Relaxed point defects in Ca3CdZnAs2Se2 (R3m)

Each is one defect in a periodic cell, named by the atoms that it adds and removes. Nearby atoms may have rearranged, and its site needn't be the most stable one. Unless it was free, the lattice is the bulk crystal's, which may come from another functional.

One Se vacancy (As14Ca21Cd7Se13Zn7), relaxed in r2SCAN+rVV10:
62
Lattice="10.5748 -3.6632 0 -19.0346 -3.6632 0 10.5748 -8.5475 -13.8806" pbc="T T T"
Se -6.346 -10.989 -12.185
Se -2.109 -10.986 -12.198
Se 2.11 -10.985 -12.198
Se 6.354 -10.993 -12.193
Se 10.574 -10.997 -12.198
Se 14.796 -10.994 -12.192
Se 19.034 -10.98 -12.193
Ca -8.463 -9.766 -10.516
Ca -4.229 -9.766 -10.516
Ca 0.001 -9.77 -10.516
Ca 4.23 -9.77 -10.517
Ca 8.46 -9.769 -10.518
Ca 12.69 -9.771 -10.516
Ca 16.917 -9.768 -10.517
As -0.002 -12.21 -8.741
As -6.347 -8.545 -8.742
As -2.115 -8.546 -8.742
As 2.117 -8.548 -8.74
As 6.343 -8.548 -8.744
As 10.573 -8.548 -8.744
As 14.804 -8.546 -8.743
Zn -2.117 -10.99 -7.905
Zn 2.113 -10.993 -7.904
Zn -4.23 -7.326 -7.907
Zn 0.001 -7.329 -7.912
Zn 4.227 -7.325 -7.906
Zn 8.455 -7.327 -7.911
Zn 12.688 -7.323 -7.911
Cd -10.572 -8.557 -6.037
Cd -6.338 -8.551 -6.037
Cd 2.111 -8.552 -6.037
Cd -2.103 -8.542 -6.04
Cd 6.346 -8.542 -6.04
Cd 0.002 -4.886 -6.045
Cd 4.223 -4.879 -6.04
As -12.689 -7.327 -5.122
As -8.458 -7.335 -5.114
As -4.221 -7.324 -5.118
As 0.005 -7.32 -5.1
As 4.226 -7.322 -5.119
As 8.466 -7.333 -5.105
As 2.108 -3.665 -5.102
Ca -14.805 -6.104 -3.383
Ca -10.573 -6.104 -3.381
Ca -6.342 -6.105 -3.386
Ca -2.106 -6.102 -3.373
Ca 2.109 -6.101 -3.372
Ca 6.345 -6.106 -3.382
Ca 10.572 -6.116 -3.37
Se -16.923 -4.888 -1.683
Se -12.688 -4.88 -1.683
Se -8.458 -4.881 -1.684
Se -4.225 -4.887 -1.683
Se 4.227 -4.884 -1.684
Se 8.461 -4.887 -1.682
Ca -8.461 -7.325 -0.01
Ca -14.806 -3.664 -0.01
Ca -6.343 -3.663 -0.011
Ca -2.103 -3.671 -0.026
Ca 2.103 -3.67 -0.026
Ca 6.344 -3.662 -0.01
Ca -10.574 -3.649 -0.026
